Relaxed surfaces of ThSe (Fm-3m)

Miller indices refer to the conventional cell with roughly a = 5.9 Å. A slab's termination, or an adsorbate's site, needn't be the most stable one. Unless it was free, the lattice is the bulk crystal's, which may come from another functional.

A (511) slab (14 Se and 14 Th atoms), relaxed in r2SCAN with the first 12 atoms held:
28
Lattice="4.2024 0 0 -2.1012 10.9181 0 0 0 31.0605" pbc="T T F"
Se 2.101 6.066 12.385
Th 0 8.087 12.957
Se 2.101 10.109 13.529
Th 2.101 1.213 14.101
Se 0 3.235 14.672
Th 2.101 5.257 15.244
Se 0 7.279 15.816
Th 2.101 9.301 16.388
Se 2.101 0.404 16.96
Th 0 2.426 17.532
Se 2.101 4.448 18.104
Th 0 6.47 18.676
Se 0 1.033 7.875
Th 2.101 2.929 8.65
Se 0 5.042 8.642
Th 2.101 6.853 9.683
Se 0 8.933 9.916
Th 0 0.005 10.642
Se 2.101 1.985 11.318
Th 0 4.084 11.694
Se 2.101 8.533 19.168
Th 0 10.521 19.969
Se 0 1.707 20.265
Th 2.101 3.678 20.999
Se 0 5.666 21.762
Th 2.101 7.785 21.901
Th 0 0.699 22.862
Se 0 9.53 23.06

A (511) slab (28 Se and 28 Th atoms), relaxed in r2SCAN with the first 26 atoms held:
56
Lattice="4.2024 0 0 0 21.8362 0 0 0 31.6324" pbc="T T F"
Se 2.101 6.066 12.385
Se 0 16.984 12.385
Th 0 8.087 12.957
Th 2.101 19.006 12.957
Se 2.101 10.109 13.529
Se 0 21.027 13.529
Th 2.101 1.213 14.101
Th 0 12.131 14.101
Se 0 3.235 14.672
Se 2.101 14.153 14.672
Th 2.101 5.257 15.244
Th 0 16.175 15.244
Se 0 7.279 15.816
Se 2.101 18.197 15.816
Th 2.101 9.301 16.388
Th 0 20.219 16.388
Se 2.101 0.404 16.96
Se 0 11.322 16.96
Th 0 2.426 17.532
Th 2.101 13.344 17.532
Se 2.101 4.448 18.104
Se 0 15.366 18.104
Th 0 6.47 18.676
Th 2.101 17.388 18.676
Se 2.101 8.492 19.247
Se 0 19.41 19.247
Se 0 1.022 7.872
Se 0 5.031 8.637
Se 2.101 15.957 8.558
Th 2.101 2.914 8.653
Th 0 13.879 8.762
Th 2.101 6.842 9.685
Th 0 17.725 9.662
Se 0 8.933 9.865
Se 2.101 19.824 9.919
Th 2.101 10.905 10.64
Th 0 21.83 10.638
Se 2.101 1.975 11.32
Se 0 12.875 11.368
Th 0 4.074 11.693
Th 2.101 14.981 11.654
Th 2.101 21.401 19.939
Th 0 10.494 19.978
Se 0 1.665 20.312
Se 2.101 12.601 20.264
Th 2.101 3.645 20.994
Th 0 14.57 20.992
Se 0 5.651 21.713
Se 2.101 16.542 21.767
Th 0 18.633 21.948
Th 2.101 7.751 21.97
Th 2.101 11.596 22.87
Th 0 0.725 22.979
Se 2.101 20.445 22.996
Se 0 9.518 23.074
Se 2.101 2.618 23.76

A (111) slab (5 Se and 5 Th atoms), relaxed in r2SCAN with the first 4 atoms held:
10
Lattice="4.2024 0 0 -2.1012 3.6394 0 0 0 31.0605" pbc="T T F"
Th 0 2.426 12.957
Se 0 0 14.672
Th 2.101 1.213 16.388
Se 0 2.426 18.104
Se 0 2.426 7.903
Th 0 0 9.5
Se 2.101 1.213 11.232
Th 0 0 19.826
Se 2.101 1.213 21.527
Th 0 2.426 23.17

A (310) slab (15 Se and 15 Th atoms), relaxed in r2SCAN with the first 10 atoms held:
30
Lattice="5.9431 0 0 0 9.3968 0 0 0 28.7755" pbc="T T F"
Se 0 4.698 12.508
Th 2.972 4.698 12.508
Th 0 7.517 13.448
Se 2.972 7.517 13.448
Se 0 0.94 14.388
Th 2.972 0.94 14.388
Th 0 3.759 15.327
Se 2.972 3.759 15.327
Se 0 6.578 16.267
Th 2.972 6.578 16.267
Se 2.972 0.073 7.707
Th 0 0.175 8.202
Se 0 3.079 8.265
Th 2.972 2.796 8.957
Se 2.972 5.71 9.51
Th 0 5.567 9.767
Th 2.972 8.484 10.58
Se 0 8.383 10.732
Th 0 1.926 11.358
Se 2.972 1.865 11.652
Se 2.972 0.014 17.124
Th 0 9.35 17.417
Se 0 2.893 18.044
Th 2.972 2.792 18.196
Th 0 5.709 19.008
Se 2.972 5.566 19.266
Th 2.972 8.48 19.819
Se 0 8.197 20.51
Th 0 1.704 20.573
Se 2.972 1.807 21.069

A (211) slab (13 Se and 13 Th atoms), relaxed in r2SCAN with the first 12 atoms held:
26
Lattice="4.2024 0 0 0 10.2937 0 0 0 31.3906" pbc="T T F"
Se 0 1.716 12.662
Th 0 6.862 12.662
Th 2.101 3.431 13.876
Se 2.101 8.578 13.876
Th 0 0 15.089
Se 0 5.147 15.089
Se 2.101 1.716 16.302
Th 2.101 6.862 16.302
Th 0 3.431 17.515
Se 0 8.578 17.515
Th 2.101 0 18.728
Se 2.101 5.147 18.728
Th 0 10.208 8.176
Se 2.101 1.966 8.673
Th 2.101 6.951 9.065
Th 0 3.418 10.187
Se 0 8.503 10.374
Th 2.101 0.092 11.293
Se 2.101 5.141 11.424
Se 0 1.768 19.866
Th 0 6.851 19.938
Th 2.101 3.395 21.194
Se 2.101 8.442 21.278
Th 0 0.056 22.106
Se 0 5.105 22.281
Se 2.101 1.529 23.479

A (311) slab (9 Se and 9 Th atoms), relaxed in r2SCAN with the first 8 atoms held:
18
Lattice="4.2024 0 0 -2.1012 6.9689 0 0 0 30.8512" pbc="T T F"
Th 0 3.801 12.29
Se 2.101 5.702 13.186
Th 2.101 0.634 14.082
Se 0 2.534 14.978
Th 2.101 4.435 15.874
Se 0 6.335 16.77
Th 0 1.267 17.665
Se 2.101 3.168 18.561
Se 0 1.464 7.876
Th 2.101 3.157 8.98
Se 0 5.189 9.449
Th 0 0.045 10.476
Se 2.101 1.858 11.487
Th 0 5.038 19.624
Se 0 0.1 20.246
Th 2.101 1.923 21.302
Se 0 3.63 22.505
Th 2.101 5.681 22.672

A (311) slab (18 Se and 18 Th atoms), relaxed in r2SCAN with the first 18 atoms held:
36
Lattice="4.2024 0 0 0 13.9377 0 0 0 31.7471" pbc="T T F"
Th 0 3.801 12.29
Th 2.101 10.77 12.29
Se 2.101 5.702 13.186
Se 0 12.671 13.186
Th 2.101 0.634 14.082
Th 0 7.602 14.082
Se 0 2.534 14.978
Se 2.101 9.503 14.978
Th 2.101 4.435 15.874
Th 0 11.404 15.874
Se 0 6.335 16.77
Se 2.101 13.304 16.77
Th 0 1.267 17.665
Th 2.101 8.236 17.665
Se 2.101 3.168 18.561
Se 0 10.137 18.561
Th 0 5.068 19.457
Th 2.101 12.037 19.457
Se 0 1.469 7.884
Th 2.101 3.17 8.982
Th 0 10.148 9.119
Se 0 5.21 9.396
Se 2.101 12.167 9.385
Th 0 0.007 10.462
Th 2.101 6.999 10.478
Se 2.101 1.842 11.474
Se 0 8.794 11.539
Se 0 0.075 20.208
Se 2.101 7.028 20.273
Th 2.101 1.87 21.269
Th 0 8.862 21.285
Se 0 3.66 22.351
Se 2.101 10.64 22.362
Th 0 12.659 22.628
Th 2.101 5.7 22.765
Se 0 7.401 23.863

A (310) slab (30 Se and 30 Th atoms), relaxed in r2SCAN with the first 24 atoms held:
60
Lattice="5.9431 0 0 0 18.7936 0 0 0 29.7152" pbc="T T F"
Se 0 4.698 12.508
Th 2.972 4.698 12.508
Se 0 14.095 12.508
Th 2.972 14.095 12.508
Th 0 7.517 13.448
Se 2.972 7.517 13.448
Th 0 16.914 13.448
Se 2.972 16.914 13.448
Se 0 0.94 14.388
Th 2.972 0.94 14.388
Se 0 10.336 14.388
Th 2.972 10.336 14.388
Th 0 3.759 15.327
Se 2.972 3.759 15.327
Th 0 13.156 15.327
Se 2.972 13.156 15.327
Se 0 6.578 16.267
Th 2.972 6.578 16.267
Se 0 15.975 16.267
Th 2.972 15.975 16.267
Th 0 0 17.207
Se 2.972 0 17.207
Th 0 9.397 17.207
Se 2.972 9.397 17.207
Se 2.972 0.158 7.723
Th 0 0.268 8.214
Se 0 3.157 8.365
Se 0 12.221 8.587
Th 2.972 2.863 9.007
Th 2.972 12.314 9.117
Se 2.972 5.799 9.439
Se 2.972 15.181 9.428
Th 0 14.95 9.789
Th 0 5.66 9.869
Se 0 8.528 10.452
Th 2.972 17.893 10.578
Th 2.972 8.439 10.729
Se 0 17.785 10.713
Th 0 1.92 11.394
Th 0 11.292 11.499
Se 2.972 1.862 11.669
Se 2.972 11.23 11.689
Se 0 2.865 18.026
Se 0 12.233 18.046
Th 2.972 2.803 18.216
Th 2.972 12.175 18.322
Th 0 5.656 18.986
Se 2.972 15.104 19.002
Th 0 14.995 19.137
Se 2.972 5.568 19.263
Th 2.972 8.435 19.846
Th 2.972 17.939 19.926
Se 0 8.296 20.276
Se 0 17.708 20.287
Th 0 1.781 20.599
Th 0 11.232 20.708
Se 2.972 1.875 21.129
Se 2.972 10.938 21.35
Th 2.972 13.827 21.501
Se 0 13.937 21.993
